Relaxed structures: amorphous Al57Ti37Ta6 oxide

A learned potential made each cell by melting and quenching, and DFT then relaxed it at 0 K.

A cell of the glass, with its volume free (Al20O61Ta2Ti13), relaxed in r2SCAN+rVV10:
96
Lattice="10.0937 0 0 0 10.0937 0 0 0 10.0937" pbc="T T T"
O 4.071 1.659 0.163
Ti 7.163 8.495 0.202
O 8.349 9.971 0.264
O 5.622 4.42 0.357
O 8.97 2.606 0.495
Ta 9.871 6.22 0.549
Ti 7.295 3.719 0.619
Al 2.747 7.986 0.638
O 0.942 7.809 0.67
O 0.723 0.433 0.97
Ti 2.669 0.815 1.035
O 3.301 4.39 0.986
O 6.376 2.297 1.75
Ti 4.649 3.062 1.685
O 6.642 7.803 1.712
O 1.833 2.359 1.83
O 0.492 4.844 1.756
Ti 10.024 1.961 1.894
O 3.229 9.261 1.873
Al 2.196 5.047 2.135
O 2.686 6.758 2.098
O 7.62 4.455 2.337
O 9.144 6.65 2.471
O 8.834 0.892 2.772
O 3.841 1.53 2.845
Al 7.138 1.235 2.932
O 4.983 4.032 3.098
Al 9.293 4.902 3.163
O 6.122 9.963 3.153
O 9.711 3.17 3.372
Al 6.444 8.133 3.425
Ti 2.512 8.218 3.38
O 0.763 8.658 3.396
O 2.317 4.296 3.714
Al 4.466 0.079 3.862
Ti 2.364 2.391 3.866
Ti 6.54 4.643 4.03
Al 9.595 7.511 4.037
O 4.679 8.315 4.03
O 0.913 1.301 4.136
O 5.999 6.381 4.279
O 7.94 8.278 4.434
O 7.397 1.987 4.519
O 0.3 5.728 4.493
O 2.757 9.748 4.48
Al 9.251 1.91 4.628
O 8.228 4.784 4.78
O 2.707 6.999 4.79
Al 2.102 5.361 5.144
Al 0.937 9.784 5.056
O 4.879 0.943 5.333
O 9.349 0.336 5.578
O 2.843 2.563 5.554
O 5.895 3.698 5.554
Ta 4.547 7.081 5.614
O 0.29 8.094 5.63
O 3.848 5.229 5.797
Al 6.213 1.961 5.905
Al 9.656 4.714 5.951
Ti 7.782 9.471 6.112
O 9.722 2.882 6.164
O 5.834 8.514 6.456
Al 3.589 1.303 6.552
O 1.771 0.433 6.717
O 1.273 4.984 6.651
O 7.076 0.831 6.96
Ti 4.978 4.338 7.084
O 5.658 6.181 7.059
O 8.997 5.946 7.15
Al 9.802 7.574 7.163
O 3.475 7.887 7.153
Al 0.558 1.765 7.31
O 4.865 2.381 7.448
O 8.305 8.462 7.429
O 4.058 0.095 7.856
Al 2.421 9.236 7.873
O 6.747 4.27 7.968
Al 1.839 4.425 8.245
Ti 7.402 5.86 8.172
Ti 5.123 8.335 8.152
O 0.845 8.388 8.195
O 1.598 2.732 8.284
O 3.618 4.721 8.401
O 9.715 0.81 8.476
Al 5.244 1.235 8.9
O 6.437 7.225 9.08
Al 8.334 1.361 9.402
O 6.778 2.114 9.372
O 0.963 5.502 9.363
O 5.84 9.604 9.393
O 2.407 9.513 9.658
O 3.942 7.133 9.763
O 8.874 7.717 9.793
Ti 0.076 9.274 9.774
O 8.264 5.245 9.893
Al 4.198 5.392 9.937

A cell of the glass, with its volume free (Al20O61Ta2Ti13), relaxed in r2SCAN+rVV10:
96
Lattice="10.2528 0 0 0 10.2528 0 0 0 10.2528" pbc="T T T"
O 4.743 5.043 0.062
Al 6.468 4.099 0.21
Al 4.427 9.229 0.212
Ti 3.078 4.321 0.294
O 8.238 3.403 0.392
Al 9.524 8.53 0.372
O 4.932 0.66 0.474
O 5.388 7.752 0.472
O 0.087 5.265 0.676
O 0.534 2.309 0.874
Al 2.043 7.784 1.118
O 7.949 8.616 1.182
O 3.116 9.139 1.411
O 8.402 0.958 1.619
Ti 8.922 4.633 1.671
O 0.416 8.012 1.701
O 5.47 3.113 1.814
O 6.954 5.015 1.763
Ti 6.874 7.057 1.777
O 2.363 3.946 1.922
O 2.819 6.423 1.88
Al 4.578 1.641 1.952
O 2.886 1.394 2.506
Ti 1.239 2.367 2.535
O 8.583 6.486 2.552
Ti 7.897 9.958 2.681
O 9.575 3.626 2.977
Al 5.742 4.431 3.041
O 5.424 6.272 3.05
Al 3.239 9.921 3.035
O 6.603 8.449 3.097
O 5.012 0.399 3.154
Al 9.996 7.359 3.261
Ta 2.563 5.321 3.389
O 0.272 1.253 3.454
O 0.682 5.743 3.488
O 9.252 9.091 3.585
O 4.119 4.145 3.938
O 3.782 8.419 3.926
O 1.839 9.546 4.041
Ti 5.377 7.726 4.229
O 1.723 3.568 4.277
O 7.537 0.87 4.352
Al 0.252 10.063 4.438
Al 0.021 4.172 4.511
O 6.695 4.294 4.549
Al 5.81 0.644 4.717
O 2.886 6.355 4.977
O 0.487 7.752 4.986
Al 2.316 8.081 5.014
O 4.969 2.027 5.37
Ti 3.444 3.004 5.439
O 5.69 9.292 5.502
O 9.519 5.284 5.644
O 9.733 2.885 5.75
O 6.054 6.858 5.731
Al 8.54 1.354 5.8
O 2.584 1.286 5.93
O 10.088 0.452 6.028
Ti 5.948 5.012 5.968
Al 10.151 6.768 6.321
O 4.241 4.347 6.606
Ti 6.992 8.487 6.737
O 2.632 8.716 6.651
O 7.644 2.606 6.829
O 1.968 3.543 6.847
Al 8.767 4.089 6.849
O 7.498 0.066 6.884
O 8.61 7.512 6.871
Ti 0.937 1.945 7.012
O 7.242 5.102 7.194
O 1.384 6.482 7.346
Ti 3.206 0.149 7.351
Al 2.768 5.11 7.461
O 4.833 1.005 7.933
Ti 6.751 1.5 7.983
O 9.427 5.116 8.209
O 3.925 6.444 8.162
Al 2.688 7.739 8.189
O 6.455 7.721 8.242
O 1.884 0.825 8.255
O 9.956 2.245 8.371
Al 8.016 6.428 8.385
O 3.694 9.089 8.874
O 2.043 4.822 9.125
O 5.971 2.937 9.153
Ti 0.441 5.92 9.314
O 7.628 0.95 9.358
Al 5.333 6.552 9.354
O 9.298 7.294 9.401
Al 4.631 1.861 9.459
O 6.969 5.774 9.691
O 1.708 7.472 9.681
O 10.015 10.086 10.04
Ta 9.347 1.573 10.14
O 3.268 2.639 10.071

A cell of the glass, with its volume free (Al20O61Ta2Ti13), relaxed in r2SCAN+rVV10:
96
Lattice="10.2819 0 0 0 10.2819 0 0 0 10.2819" pbc="T T T"
O 1.63 2.657 0.14
Al 4.224 8.53 0.1
O 5.044 10.067 0.493
Al 0.23 3.412 0.824
O 3.583 4.469 0.84
O 5.727 5.979 0.838
O 0.542 6.576 0.766
Ti 0.887 8.558 0.79
O 9.032 2.45 0.969
Al 1.921 1.074 1.065
O 3.589 1.791 1.213
O 6.553 1.565 1.303
O 7.534 4.301 1.273
O 9.654 9.342 1.429
Al 7.401 6.175 1.475
O 4.013 7.622 1.617
O 2.341 9.666 1.59
Ti 7.911 9.801 1.737
O 7.377 8.027 1.9
Ti 4.848 0.864 2.136
Ti 4.136 5.596 2.198
Ti 7.766 2.673 2.3
O 0.95 1.522 2.433
O 0.68 4.172 2.37
Al 0.913 6.008 2.442
O 1.242 7.885 2.608
O 8.46 1.045 2.953
O 2.586 5.824 2.994
Ti 3.038 8.543 2.961
O 7.171 6.107 3.241
O 6.357 9.8 3.167
O 4.965 4.573 3.445
O 3.941 10.156 3.426
Al 1.331 2.916 3.508
Al 10.08 0.719 3.561
O 5.583 1.996 3.649
Ti 6.445 7.936 3.6
O 9.955 6.374 3.717
O 2.947 2.887 4.048
O 8.519 3.732 3.974
O 4.615 7.413 4.035
Al 8.487 5.499 4.189
O 10.017 9.471 4.174
Al 0.429 7.962 4.416
O 0.265 2.014 4.675
Ti 4.47 3.378 4.746
O 2.282 8.252 4.747
Ti 5.716 0.532 4.908
O 7.489 8.109 4.954
Al 9.579 3.232 5.369
O 7.28 0.785 5.673
O 0.589 4.373 5.682
Ti 3.835 7.776 5.689
O 8.137 5.677 5.947
O 5.108 9.191 5.875
O 4.673 1.645 6.047
O 3.409 4.633 5.994
O 10.008 7.621 6.076
O 5.865 4.118 6.244
Al 8.301 7.426 6.305
O 8.534 2.974 6.734
O 2.384 6.864 6.847
Al 7.443 4.355 6.906
Ti 1.718 5.042 6.931
O 5.096 6.899 6.854
Al 4.699 5.172 7.043
O 1.283 9.328 7.165
Ti 7.859 1.247 7.405
Al 0.804 7.621 7.473
Al 5.673 8.703 7.644
Al 4.521 1.125 7.739
O 7.499 8.099 7.733
O 9.044 0.081 7.844
O 0.392 5.959 8.044
O 4.024 9.634 8.016
O 6.221 0.265 8.062
O 2.796 1.526 8.27
O 2.372 4.12 8.381
O 7.372 4.758 8.599
Ta 2.171 10.023 8.561
O 4.769 4.972 8.799
Al 8.56 9.022 8.91
O 7.545 2.149 9.085
O 10.065 8.088 9.12
O 4.957 2.168 9.201
O 5.413 7.842 9.255
Ti 6.142 6.109 9.401
Al 9.812 6.188 9.618
Ta 3.384 3.263 9.711
O 2.547 8.415 9.689
Al 6.326 0.947 9.852
Al 8.12 3.64 9.903
O 9.73 4.411 9.903
O 1.028 0.176 10.036
O 8.084 6.579 10.146
O 7.634 9.877 10.171

A cell of the glass, with its volume free (Al20O61Ta2Ti13), relaxed in r2SCAN+rVV10:
96
Lattice="10.1175 0 0 0 10.1175 0 0 0 10.1175" pbc="T T T"
Ti 2.316 0.866 0.134
Al 4.888 2.302 0.143
O 1.177 5.256 0.111
O 8.747 6.697 0.338
O 8.7 9.368 0.381
O 1.325 2.666 0.489
Al 7.571 0.62 0.629
O 3.891 4.081 0.57
Al 9.574 5.124 0.594
Ta 4.271 7.909 0.728
O 5.204 6.111 0.868
O 2.856 9.337 0.986
O 0.803 0.599 1.397
O 3.87 1.546 1.358
Al 9.833 2.059 1.392
O 9.033 3.67 1.477
Al 9.144 7.971 1.451
O 0.762 7.989 1.879
O 5.596 8.589 1.988
O 8.043 1.321 2.134
Ti 4.188 5.088 2.181
O 3.355 6.885 2.288
O 9.962 5.684 2.397
Al 1.513 9.5 2.45
O 2.407 4.657 2.75
Ti 1.544 6.415 2.697
O 8.317 8.448 2.918
Al 4 1.109 3.016
O 0.419 2.757 3.269
O 5.085 4.088 3.325
Ti 9.263 4.12 3.327
Ti 6.438 8.005 3.449
O 5.647 0.698 3.48
O 6.629 6.265 3.533
O 2.861 10.001 3.528
Al 7.218 1.727 3.669
O 7.654 3.518 3.811
Al 1.981 3.368 3.861
O 3.405 2.408 4.042
O 0.544 9.713 3.991
O 1.714 6.82 4.413
Al 8.959 9.409 4.35
O 4.719 8.297 4.622
O 8.439 0.981 4.715
O 9.102 5.473 4.803
O 7.109 9.086 4.921
Al 7.33 5.511 4.986
Ti 4.956 3.39 5.131
Al 1.929 10.061 5.102
Ti 5.356 9.934 5.307
O 6.18 1.991 5.363
O 1.535 4.073 5.42
Al 3.308 7.294 5.382
O 3.914 5.504 5.566
O 9.264 8.188 5.703
O 6.203 4.528 5.933
O 3.823 0.497 5.981
Ti 0.094 6.583 5.957
O 2.197 8.619 6.081
O 1.468 1.356 6.171
O 6.878 6.857 6.187
Ti 7.904 1.808 6.464
Al 0.707 2.944 6.504
O 9.139 3.074 6.484
O 3.802 3.006 6.551
Al 7.618 8.461 6.603
Al 2.816 4.647 6.796
Ti 5.366 6.025 7.005
O 1.862 6.242 7.024
O 4.223 7.479 7.049
O 6.193 9.682 7.059
O 8.854 0.32 7.227
O 9.345 6.132 7.346
Ti 2.98 1.446 7.401
O 6.985 2.36 7.867
O 1.684 3.533 7.867
Ti 2.445 7.784 7.929
O 4.114 4.963 8.191
O 8.203 8.205 8.269
O 3.582 10.017 8.448
O 0.737 8.353 8.48
O 6.454 5.867 8.57
Al 5.364 9.8 8.616
Al 8.205 6.361 8.74
O 1.154 0.733 8.794
Ta 9.6 9.684 8.753
O 3.478 2.208 9.122
Al 7.77 3.122 9.234
O 8.689 4.586 9.223
O 3.044 7.197 9.505
O 5.479 8.348 9.512
Al 5.267 4.982 9.602
Ti 2.197 3.934 9.694
O 8.753 1.683 9.848
O 5.998 0.815 9.918
O 6.2 3.49 10.071

A cell of the glass, with its volume free (Al21O65Ta3Ti13), relaxed in r2SCAN+rVV10:
102
Lattice="10.638 0 0 0 10.638 0 0 0 10.638" pbc="T T T"
O 5.154 5.759 0.139
O 5.016 3.196 0.208
Al 9.458 4.988 0.44
Ti 5.322 9.653 0.481
Al 6.402 4.337 0.594
O 2.682 6.931 0.578
O 1.175 8.876 0.713
O 9.506 1.184 0.884
Ti 2.962 5.18 0.877
O 3.596 9.475 0.974
Al 0.306 2.33 1.053
O 5.998 8.098 1.102
O 9.227 8.978 1.082
Ti 10.349 7.65 1.265
O 7.067 2.778 1.355
O 5.963 0.289 1.591
O 9.748 3.576 1.557
Ti 5.305 2.004 1.743
O 1.513 4.487 1.705
O 9.23 6.171 1.826
O 3.552 1.581 1.93
Al 8.571 2.271 1.949
O 6.726 5.298 2.042
Ti 5.446 6.698 2.123
Ti 2.432 8.602 2.318
O 4.095 5.18 2.38
O 0.936 1.954 2.643
O 0.825 7.643 2.798
O 3.942 7.736 3.068
O 2.239 10.128 3.143
Al 8.071 5.819 3.15
Ti 2.46 1.32 3.35
O 5.337 2.967 3.376
O 8.815 1.514 3.508
O 6.776 7.079 3.544
Ti 1.055 4.007 3.584
O 8.393 4.2 3.917
O 2.679 3.348 3.954
Al 4.19 4.314 4.013
O 1.044 5.614 4.311
O 9.122 6.575 4.508
O 10.261 9.165 4.546
O 7.508 9.82 4.537
Ti 9.116 10.521 4.517
Ti 0.24 7.316 4.688
O 4.885 0.691 4.888
O 4.273 5.845 4.939
Al 3.878 7.541 4.892
Al 6.932 8.206 4.859
Al 5.533 2.26 5.018
O 0.184 2.997 5.038
Ta 8.776 2.859 5.147
O 2.045 0.946 5.222
O 2.351 8.352 5.296
O 5.277 8.539 5.347
O 7.134 2.158 5.655
O 4.703 3.618 5.714
O 9.601 1.011 5.933
Al 2.378 9.989 5.991
Al 5.368 10.151 6.047
O 6.801 5.461 6.116
Al 0.692 1.597 6.19
Ti 8.406 6.088 6.288
O 7.778 7.87 6.393
Al 5.054 5.166 6.512
O 0.007 7.021 6.474
O 8.928 3.894 6.775
O 3.855 10.159 7.016
O 1.022 10.405 7.069
O 4.44 6.695 7.308
O 6.695 10.213 7.289
O 1.001 2.275 7.819
O 1.106 5.138 8.033
Al 7.736 8.791 8.018
O 8.86 5.867 8.124
Al 0.208 9.398 8.193
O 9.454 8.423 8.287
O 3.808 2.112 8.36
O 5.295 4.662 8.355
Ta 0.022 6.562 8.363
Al 3.94 0.422 8.528
Ti 8.483 3.838 8.638
Al 6.899 0.659 8.725
O 7.589 2.27 8.726
O 1.33 8.083 8.701
O 6.813 7.541 8.86
Al 1.217 3.652 9.015
Ta 5.22 6.699 9.01
Al 1.249 1.019 9.083
Al 4.278 3.494 9.243
O 2.523 10.458 9.367
O 10.528 10.602 9.423
O 5.364 0.225 9.543
O 4.279 8.28 9.527
O 7.875 10.093 9.53
O 10.079 3.882 9.587
O 2.783 4.333 9.779
Ti 2.526 8.626 10.113
O 7.835 4.722 10.242
O 1.31 2.268 10.304
O 10.44 6.415 10.359
Al 9.243 10.345 10.609

A cell of the glass, with its volume free (Al20O63Ta2Ti14), relaxed in r2SCAN+rVV10:
99
Lattice="10.2326 0 0 0 10.2326 0 0 0 10.2326" pbc="T T T"
Al 1.356 3.004 0.002
O 4.056 0.771 0.157
O 8.633 3.241 0.206
O 6.857 7.051 0.222
O 3.438 8.532 0.259
O 1.059 1.341 0.53
O 8.336 9.428 0.477
Ta 9.308 5.188 0.673
Al 9.93 8.706 0.732
O 9.754 6.976 0.836
O 5.497 3.121 0.858
O 4.391 5.687 0.916
Al 7.185 2.638 0.957
O 0.754 4.297 1.078
Ti 3.133 6.897 1.375
Ti 6.819 8.62 1.397
Al 3.741 9.75 1.673
Al 4.536 4.169 1.821
O 7.94 4.948 1.899
O 0.429 9.406 2.123
O 5.487 9.832 2.114
Al 0.998 0.909 2.306
O 7.448 1.813 2.449
O 2.739 0.565 2.72
O 2.005 6.205 2.689
Al 1.565 4.385 2.75
O 6.539 7.321 2.757
O 3.351 8.219 2.751
O 3.28 3.965 3.026
O 1.165 2.594 3.051
Al 6.959 5.651 3.114
O 7.738 9.422 3.082
O 5.653 4.556 3.172
Ti 6.461 0.76 3.384
O 4.95 1.927 3.638
O 0.001 4.583 3.623
O 9.513 7.477 3.58
O 9.925 0.842 3.672
Al 9.854 9.272 3.796
Al 2.266 7.49 4.104
Ti 3.371 1.391 4.349
Ti 7.441 8.043 4.426
O 8.342 3.287 4.54
Ta 10.07 2.584 4.581
Ti 9.679 6.01 4.59
O 1.259 8.959 4.636
Ti 4.655 4.05 4.704
O 7.668 6.145 4.661
O 1.34 6.269 5.142
O 6.656 0.963 5.291
O 4.42 5.664 5.43
O 5.986 8.468 5.396
O 8.789 9.049 5.353
O 1.666 1.244 5.466
O 3.986 0.171 5.566
O 3.43 2.939 5.56
O 3.221 7.967 5.64
Al 7.518 2.477 5.891
O 0.835 3.607 5.947
O 6.047 3.617 5.865
O 9.146 1.595 6.117
Ti 2.058 9.732 6.138
O 9.517 5.624 6.44
Ti 4.592 7.196 6.467
Al 5.761 10.098 6.51
Al 1.146 5.317 6.628
Al 8.956 10.172 6.719
Al 2.123 2.692 6.782
O 0.443 9.829 7.168
Al 6.299 4.33 7.477
O 7.344 10.137 7.49
O 7.701 3.234 7.595
O 2.41 4.4 7.627
O 6.246 6.086 7.607
O 5.269 8.593 7.652
O 0.916 6.773 7.839
Al 9.379 6.531 7.916
O 4.968 0.933 8.014
O 2.237 1.404 8.011
O 2.818 9.165 7.957
O 3.657 6.643 8.125
O 8.361 7.878 8.239
O 5.012 3.785 8.586
O 0.449 2.904 8.733
O 9.163 0.922 8.797
Al 8.931 2.753 8.762
Ti 6.659 7.55 8.751
Ti 0.823 0.632 8.851
Ti 2.083 7.708 8.911
Ti 3.509 4.921 9.036
Ti 4.321 9.771 9.002
O 9.001 5.274 9.056
Al 7.568 0.101 9.279
Al 5.045 2.141 9.58
O 0.812 9.03 9.631
O 6.787 1.581 9.803
O 6.101 9.242 9.784
O 2.164 6.263 10.09
O 3.02 3.537 10.187
